Relaxed structures from a DFT study of a vacancy of O next to a vacancy of O in InGaZnO4 (P2/m)

They can include metastable forms and reference structures, such as a clean host or a free molecule. Learned potentials proposed many of the starting structures, and made any amorphous part.

A periodic cell (Ga24In24O94Zn24), relaxed in r2SCAN:
166
Lattice="-9.5138 3.2959 -8.5977 -2.0024 -9.8877 8.5977 -7.7605 6.5918 8.5977" pbc="T T T"
O -11.454 4.91 -5.425
O -8.644 3.297 -5.315
In -7.64 1.648 -4.304
In -10.509 -0.009 -4.218
In -10.509 3.305 -4.222
O -6.632 -0.001 -3.294
O -9.551 -1.669 -3.154
O -12.424 3.329 -3.227
O -9.534 1.65 -3.131
Zn -12.455 -0.029 -1.257
Zn -6.601 -0.045 -1.303
Zn -12.471 3.312 -1.253
Zn -6.685 3.281 -1.306
Zn -12.475 6.606 -1.312
Ga -9.548 -1.664 -1.207
Ga -9.525 1.628 -1.191
Ga -3.8 1.592 -1.22
Ga -9.56 4.955 -1.216
Ga -15.372 8.244 -1.219
O -10.487 -3.301 -1.008
O -4.602 -0.132 -0.984
O -10.466 -0.015 -1.026
O -10.463 3.29 -1.008
O -7.696 -1.648 -0.921
O -13.49 1.637 -0.926
O -7.659 1.603 -0.916
O -13.525 4.97 -0.908
O -9.556 -4.978 0.922
O -9.524 -1.662 0.93
O -9.508 1.621 0.908
O -3.807 1.582 0.932
O -15.375 4.989 0.917
O -9.544 4.955 0.927
O -15.338 8.239 0.921
O -12.562 -3.341 1.037
O -6.716 -3.288 1.023
O -1.143 -0.127 0.973
O -12.548 -0.017 1.017
O -6.69 -0.03 1.037
O -12.571 3.301 1.008
O -6.776 3.291 1.016
O -12.568 6.607 1.026
Ga -7.687 -4.927 1.208
Ga -13.469 -1.678 1.226
Ga -7.662 -1.652 1.22
Ga -13.474 1.637 1.216
Ga -7.644 1.616 1.219
Ga -13.509 4.963 1.192
Zn -10.651 -6.619 1.293
Zn -10.571 -3.312 1.295
Zn -4.686 -3.111 1.278
Zn -4.663 -0.203 1.287
Zn -10.559 -0.014 1.312
Zn -10.562 3.279 1.254
Zn -16.432 6.637 1.303
Ga -2.276 -1.641 1.45
O -13.5 4.942 3.132
O -7.702 -4.938 3.155
O -13.466 -1.65 3.17
O -7.704 -1.647 3.166
O -13.478 1.631 3.157
O -7.696 1.644 3.164
O -10.61 3.262 3.227
O -7.682 4.944 3.151
O -10.607 6.626 3.237
O -13.483 8.261 3.155
O -10.616 -3.292 3.28
O -4.828 -3.256 3.284
O -1.963 -1.646 3.321
O -10.62 0.004 3.291
O -4.826 -0.035 3.295
O -16.37 3.291 3.295
O -4.86 3.287 3.296
O -16.401 6.593 3.294
In -12.524 3.287 4.223
In -9.627 4.943 4.174
In -12.525 6.601 4.219
In -6.759 -6.592 4.305
In -9.635 -4.943 4.277
In -3.879 -4.939 4.282
In -12.519 -3.298 4.286
In -6.752 -3.296 4.277
In -15.401 -1.65 4.299
In -9.635 -1.646 4.299
In -12.517 0.002 4.312
In -6.753 0.001 4.282
In -15.401 1.647 4.321
In -3.883 1.641 4.296
In -9.637 1.654 4.303
In -6.767 3.295 4.316
In -15.394 4.944 4.304
In -3.893 -1.648 4.424
O -8.666 -6.587 5.303
O -2.903 -6.591 5.306
O -14.416 -3.3 5.307
O -8.657 -3.298 5.299
O -14.42 -0.004 5.318
O -8.66 0.009 5.302
O -14.39 3.294 5.316
O -8.694 3.331 5.303
O -11.557 4.942 5.277
O -5.827 -8.271 5.426
O -11.559 -4.927 5.441
O -5.809 -4.943 5.422
O -2.913 -3.33 5.361
O -11.57 -1.646 5.428
O -5.838 -1.648 5.447
O -17.334 1.642 5.443
O -11.58 1.682 5.426
O -5.824 1.651 5.434
Ga -11.244 4.937 7.148
Zn -2.947 -6.635 7.291
Zn -8.7 -3.284 7.283
Zn -14.465 0.016 7.303
Zn -8.716 0.045 7.287
Zn -14.386 3.323 7.305
Zn -8.857 3.499 7.311
Zn -8.833 6.407 7.32
Ga -5.813 -4.966 7.37
Ga -11.567 -1.618 7.372
Ga -5.834 -1.65 7.392
Ga -17.349 1.631 7.39
Ga -11.566 1.704 7.376
Ga -5.876 1.679 7.379
O -6.704 -6.631 7.564
O -12.488 -3.279 7.582
O -6.724 -3.315 7.578
O -18.32 -0.008 7.576
O -12.475 0.045 7.562
O -6.744 0.005 7.582
O -6.829 3.326 7.562
O -12.377 3.423 7.625
O -3.95 -8.301 7.659
O -3.967 -4.984 7.693
O -9.708 -4.947 7.674
O -15.512 -1.634 7.668
O -9.713 -1.626 7.662
O -15.48 1.682 7.676
O -9.713 1.714 7.666
O -5.809 -4.966 9.534
O -11.555 -1.608 9.503
O -5.815 -1.645 9.522
O -11.573 1.709 9.537
O -8.798 -3.277 9.618
O -14.549 0.005 9.606
O -8.818 0.039 9.632
O -8.917 3.428 9.582
Ga -3.956 -8.296 9.82
Ga -9.688 -4.942 9.804
Ga -15.488 -1.632 9.805
Ga -9.709 -1.626 9.826
Ga -9.72 1.704 9.818
Zn -6.807 -6.637 9.909
Zn -12.581 -3.267 9.855
Zn -6.823 -3.308 9.913
Zn -12.575 0.043 9.905
Zn -6.835 0.014 9.905
O -9.713 -1.649 11.774
O -9.695 1.679 11.77
O -6.866 -3.294 11.897
O -12.619 -0.001 11.89
In -8.77 -3.296 12.919
In -11.644 -1.653 12.914
In -8.764 0 12.891
O -10.694 -3.336 13.912
O -7.819 -4.945 14.03
